Relaxed structures from a DFT study of Al(N(CH3)2)3 adsorbed on Al/Ni-terminated NiAl(110)

They can include metastable forms and reference structures, such as a clean host or a free molecule. Learned potentials proposed many of the starting structures, and made any amorphous part.

A slab (Al57C6H18N3Ni56), relaxed in rev-vdW-DF2 with the first 56 atoms held:
140
Lattice="14.112 0 0 -4.704 11.6418 0 0 0 25" pbc="T T F"
Ni 0 0 6
Ni 7.056 0 6
Al 4.704 0.832 6
Al 11.76 0.832 6
Ni 2.352 1.663 6
Ni 9.408 1.663 6
Al 0 2.495 6
Al 7.056 2.495 6
Ni 4.704 3.326 6
Ni 11.76 3.326 6
Al 2.352 4.158 6
Al 9.408 4.158 6
Ni 0 4.989 6
Ni 7.056 4.989 6
Al -2.352 5.821 6
Al 4.704 5.821 6
Ni 2.352 6.652 6
Ni 9.408 6.652 6
Al 0 7.484 6
Al 7.056 7.484 6
Ni -2.352 8.316 6
Ni 4.704 8.316 6
Al 2.352 9.147 6
Al 9.408 9.147 6
Ni 0 9.979 6
Ni 7.056 9.979 6
Al -2.352 10.81 6
Al 4.704 10.81 6
Ni 3.528 0 8.037
Ni 10.584 0 8.037
Al 1.176 0.832 8.037
Al 8.232 0.832 8.037
Ni 5.88 1.663 8.037
Ni 12.936 1.663 8.037
Al 3.528 2.495 8.037
Al 10.584 2.495 8.037
Ni 1.176 3.326 8.037
Ni 8.232 3.326 8.037
Al -1.176 4.158 8.037
Al 5.88 4.158 8.037
Ni 3.528 4.989 8.037
Ni 10.584 4.989 8.037
Al 1.176 5.821 8.037
Al 8.232 5.821 8.037
Ni -1.176 6.652 8.037
Ni 5.88 6.652 8.037
Al 3.528 7.484 8.037
Al 10.584 7.484 8.037
Ni 1.176 8.316 8.037
Ni 8.232 8.316 8.037
Al -1.176 9.147 8.037
Al 5.88 9.147 8.037
Ni -3.528 9.979 8.037
Ni 3.528 9.979 8.037
Al 1.176 10.81 8.037
Al 8.232 10.81 8.037
Ni 2.357 1.669 10.035
Ni 9.408 1.664 10.04
Ni 4.704 3.324 10.041
Ni 11.76 3.327 10.035
Ni 0 4.99 10.042
Ni 7.048 4.987 10.044
Ni 2.346 6.654 10.044
Al 7.042 7.475 10.044
Ni 4.699 8.312 10.044
Ni 0.008 9.978 10.036
Al -2.338 10.819 10.043
Ni 2.357 11.64 10.047
Al 4.711 0.832 10.071
Al 11.763 0.831 10.068
Al 0.001 2.494 10.069
Al 7.056 2.494 10.074
Al 2.352 4.16 10.073
Al 9.405 4.161 10.066
Al -2.354 5.823 10.069
Al 4.693 5.816 10.068
Ni 9.418 6.675 10.072
Al -0.003 7.484 10.069
Ni -2.37 8.306 10.063
Al 2.353 9.147 10.073
Al 9.407 9.147 10.07
Ni 7.081 9.982 10.073
Al 4.708 10.809 10.066
Ni 9.395 11.629 10.063
Ni -3.509 9.992 11.931
Ni 3.53 0 11.986
Ni 10.604 0.005 11.977
Ni 12.931 1.647 11.986
Ni 5.882 1.657 11.999
Ni 1.173 3.331 11.995
Ni 8.237 3.332 11.996
Ni 3.523 4.987 12
Ni 10.591 5.005 11.977
Ni -1.199 6.65 11.988
Ni 5.858 6.638 11.985
Ni 1.173 8.312 11.993
Ni 8.216 8.305 11.976
Ni 3.536 9.982 11.996
Al 1.184 0.84 12.147
Al 8.233 5.828 12.147
Al -1.167 9.15 12.148
Al 5.885 9.148 12.149
Al 8.243 0.833 12.192
Al 3.528 2.493 12.198
Al 10.59 2.501 12.194
Al 5.876 4.146 12.192
Al -1.181 4.153 12.195
Al 1.165 5.823 12.196
Al 3.516 7.486 12.194
Al 1.179 10.807 12.198
Al 10.58 7.501 12.539
Al 8.246 10.802 12.534
Al 8.495 8.506 14.337
H 6.035 6.715 14.435
N 10.32 7.712 14.557
N 8.349 10.489 14.555
H -2.553 9.441 14.702
H -3.723 11.091 14.704
H 9.419 5.79 14.837
H 6.236 10.274 14.833
H 11.566 0.283 15.081
H 11.18 5.841 15.107
H -0.197 0.698 15.168
C 10.238 6.399 15.246
H -1.765 7.921 15.186
C -2.715 8.484 15.216
C 7.079 10.853 15.235
C 9.429 11.258 15.211
C 6.287 6.893 15.495
N 7.435 7.758 15.614
H 6.459 5.898 15.963
H 5.384 7.327 15.977
H 10.057 6.537 16.325
H -2.964 8.683 16.274
H 7.148 10.653 16.317
H 9.53 10.969 16.272
C 7.766 8.011 17.002
H 8.648 8.67 17.093
H 6.932 8.504 17.547
H 7.997 7.075 17.555

A slab (Al57C6H18N3Ni56), relaxed in rev-vdW-DF2 with the first 56 atoms held:
140
Lattice="14.112 0 0 -4.704 11.6418 0 0 0 25" pbc="T T F"
Ni 0 0 6
Ni 7.056 0 6
Al 4.704 0.832 6
Al 11.76 0.832 6
Ni 2.352 1.663 6
Ni 9.408 1.663 6
Al 0 2.495 6
Al 7.056 2.495 6
Ni 4.704 3.326 6
Ni 11.76 3.326 6
Al 2.352 4.158 6
Al 9.408 4.158 6
Ni 0 4.989 6
Ni 7.056 4.989 6
Al -2.352 5.821 6
Al 4.704 5.821 6
Ni 2.352 6.652 6
Ni 9.408 6.652 6
Al 0 7.484 6
Al 7.056 7.484 6
Ni -2.352 8.316 6
Ni 4.704 8.316 6
Al 2.352 9.147 6
Al 9.408 9.147 6
Ni 0 9.979 6
Ni 7.056 9.979 6
Al -2.352 10.81 6
Al 4.704 10.81 6
Ni 3.528 0 8.037
Ni 10.584 0 8.037
Al 1.176 0.832 8.037
Al 8.232 0.832 8.037
Ni 5.88 1.663 8.037
Ni 12.936 1.663 8.037
Al 3.528 2.495 8.037
Al 10.584 2.495 8.037
Ni 1.176 3.326 8.037
Ni 8.232 3.326 8.037
Al -1.176 4.158 8.037
Al 5.88 4.158 8.037
Ni 3.528 4.989 8.037
Ni 10.584 4.989 8.037
Al 1.176 5.821 8.037
Al 8.232 5.821 8.037
Ni -1.176 6.652 8.037
Ni 5.88 6.652 8.037
Al 3.528 7.484 8.037
Al 10.584 7.484 8.037
Ni 1.176 8.316 8.037
Ni 8.232 8.316 8.037
Al -1.176 9.147 8.037
Al 5.88 9.147 8.037
Ni -3.528 9.979 8.037
Ni 3.528 9.979 8.037
Al 1.176 10.81 8.037
Al 8.232 10.81 8.037
Ni 7.064 -0.001 10.036
Al 4.718 0.84 10.043
Ni 9.413 1.661 10.047
Ni 4.709 3.332 10.035
Ni 11.76 3.327 10.039
Ni 0 4.99 10.035
Ni 7.056 4.987 10.041
Ni 2.352 6.653 10.042
Ni 9.401 6.65 10.044
Ni 4.698 8.317 10.044
Al 9.394 9.138 10.043
Ni 7.052 9.975 10.044
Ni 0.026 0.003 10.074
Al 11.765 0.83 10.066
Ni 2.339 1.649 10.064
Al 0.003 2.493 10.068
Al 7.063 2.495 10.071
Al 2.353 4.157 10.069
Al 9.408 4.157 10.074
Al -2.355 5.824 10.066
Al 4.704 5.823 10.073
Al -0.002 7.486 10.069
Al 7.045 7.479 10.068
Ni -2.341 8.338 10.073
Al 2.349 9.147 10.069
Ni -0.018 9.968 10.063
Al -2.353 10.809 10.071
Al 4.706 10.81 10.073
Ni 3.549 0.012 11.931
Ni 10.592 0.003 11.996
Ni 5.882 1.662 11.986
Ni 12.957 1.668 11.978
Ni 1.172 3.309 11.986
Ni 8.234 3.32 11.998
Ni 3.526 4.994 11.995
Ni 10.589 4.994 11.996
Ni 5.875 6.65 12
Ni -1.169 6.667 11.977
Ni 1.153 8.312 11.988
Ni 8.21 8.302 11.985
Ni -3.545 9.967 11.977
Ni 3.525 9.974 11.993
Al 3.536 2.503 12.147
Al 10.584 7.49 12.147
Al 1.185 10.812 12.149
Al 8.238 10.811 12.149
Al 8.235 0.828 12.198
Al 10.595 2.496 12.192
Al -1.17 4.163 12.194
Al 5.881 4.156 12.198
Al 1.171 5.815 12.195
Al 8.229 5.809 12.193
Al 3.517 7.486 12.196
Al 5.868 9.148 12.194
Al 1.192 0.822 12.536
Al -1.181 9.162 12.54
Al -3.264 10.168 14.339
H 8.365 8.411 14.44
N 1.304 0.511 14.555
N -1.443 9.364 14.559
H 3.35 1.092 14.697
H -0.187 11.08 14.713
H 13.303 0.311 14.838
H -2.363 7.449 14.832
H -0.169 1.956 15.093
H -0.6 7.48 15.093
C 0.04 0.881 15.241
C 2.394 1.267 15.209
H 2.187 2.352 15.171
C -1.536 8.047 15.24
H 0.586 9.55 15.187
C -0.359 10.121 15.221
C 8.616 8.59 15.5
N 9.785 9.426 15.618
H 8.76 7.595 15.976
H 7.721 9.051 15.975
H 0.111 0.676 16.322
H 2.497 0.973 16.269
H -1.708 8.181 16.32
H -0.605 10.316 16.28
C 10.124 9.668 17.006
H -3.091 10.307 17.097
H 10.336 8.726 17.556
H 9.303 10.177 17.555

A slab (Al57C6H18N3Ni56), relaxed in rev-vdW-DF2 with the first 56 atoms held:
140
Lattice="14.112 0 0 -4.704 11.6418 0 0 0 25" pbc="T T F"
Ni 0 0 6
Ni 7.056 0 6
Al 4.704 0.832 6
Al 11.76 0.832 6
Ni 2.352 1.663 6
Ni 9.408 1.663 6
Al 0 2.495 6
Al 7.056 2.495 6
Ni 4.704 3.326 6
Ni 11.76 3.326 6
Al 2.352 4.158 6
Al 9.408 4.158 6
Ni 0 4.989 6
Ni 7.056 4.989 6
Al -2.352 5.821 6
Al 4.704 5.821 6
Ni 2.352 6.652 6
Ni 9.408 6.652 6
Al 0 7.484 6
Al 7.056 7.484 6
Ni -2.352 8.316 6
Ni 4.704 8.316 6
Al 2.352 9.147 6
Al 9.408 9.147 6
Ni 0 9.979 6
Ni 7.056 9.979 6
Al -2.352 10.81 6
Al 4.704 10.81 6
Ni 3.528 0 8.037
Ni 10.584 0 8.037
Al 1.176 0.832 8.037
Al 8.232 0.832 8.037
Ni 5.88 1.663 8.037
Ni 12.936 1.663 8.037
Al 3.528 2.495 8.037
Al 10.584 2.495 8.037
Ni 1.176 3.326 8.037
Ni 8.232 3.326 8.037
Al -1.176 4.158 8.037
Al 5.88 4.158 8.037
Ni 3.528 4.989 8.037
Ni 10.584 4.989 8.037
Al 1.176 5.821 8.037
Al 8.232 5.821 8.037
Ni -1.176 6.652 8.037
Ni 5.88 6.652 8.037
Al 3.528 7.484 8.037
Al 10.584 7.484 8.037
Ni 1.176 8.316 8.037
Ni 8.232 8.316 8.037
Al -1.176 9.147 8.037
Al 5.88 9.147 8.037
Ni -3.528 9.979 8.037
Ni 3.528 9.979 8.037
Al 1.176 10.81 8.037
Al 8.232 10.81 8.037
Ni 7.053 0.001 10.028
Ni 9.41 1.668 10.037
Al -0.013 2.486 10.048
Ni 11.754 3.33 10.042
Ni -0.004 4.989 10.036
Ni 9.421 6.659 10.027
Al 7.071 7.493 10.047
Ni -2.348 8.316 10.046
Ni 4.709 8.321 10.035
Ni -0.004 9.973 10.034
Ni 7.053 9.985 10.039
Ni 9.395 11.635 10.026
Al 4.699 0.833 10.068
Al 11.753 0.833 10.068
Ni 2.37 1.686 10.091
Al 7.054 2.499 10.067
Ni 4.699 3.332 10.144
Al 2.357 4.156 10.074
Al 9.41 4.168 10.054
Ni 7.027 4.98 10.09
Al -2.347 5.824 10.072
Al 4.704 5.816 10.075
Ni 2.364 6.637 10.052
Al 0.004 7.482 10.072
Al 2.353 9.147 10.07
Al 9.41 9.149 10.067
Al -2.363 10.809 10.053
Al 4.701 10.814 10.075
Ni 1.121 3.324 11.945
Ni 5.903 6.707 11.943
Ni 10.579 0.011 11.996
Ni 5.869 1.681 11.968
Ni 12.925 1.665 11.986
Ni 8.256 3.331 11.963
Ni 3.518 5 12.04
Ni 10.586 4.988 11.989
Ni -1.167 6.656 12
Ni 1.178 8.32 11.991
Ni 8.233 8.329 11.986
Ni -3.527 9.967 11.991
Ni 3.519 9.979 11.997
Ni -1.193 11.615 11.962
Al 1.144 0.803 12.137
Al 8.268 5.841 12.139
Al 8.218 0.838 12.181
Al 10.582 2.497 12.198
Al -1.192 4.163 12.189
Al 1.183 5.818 12.185
Al 3.531 7.479 12.177
Al 10.586 7.482 12.195
Al -1.172 9.144 12.198
Al 5.88 9.171 12.187
Al 1.171 10.823 12.183
Al 8.228 10.815 12.196
Al 3.475 2.452 12.444
Al 5.939 4.197 12.45
Al 3.879 4.479 14.395
N 3.289 2.59 14.476
H 1.295 3.372 14.495
N 5.863 4.432 14.473
H 5.738 6.572 14.478
H 4.986 1.327 14.749
H 1.413 1.623 14.828
H 6.542 2.432 14.773
H 7.357 5.919 14.843
H 2.27 7.013 14.791
C 1.901 2.601 14.997
C 6.273 5.759 14.995
H 3.432 0.576 15.13
C 4.006 1.516 15.201
C 6.645 3.424 15.225
H 7.717 3.685 15.185
N 3.208 5.411 15.796
C 2.495 6.667 15.813
H 1.9 2.807 16.081
H 6.058 5.829 16.075
H 4.131 1.767 16.269
H 6.336 3.385 16.284
H 1.526 6.584 16.349
H 3.075 7.472 16.315
H 4.033 3.982 17.123
C 3.482 4.937 17.138
H 2.55 4.77 17.719
H 4.094 5.659 17.721
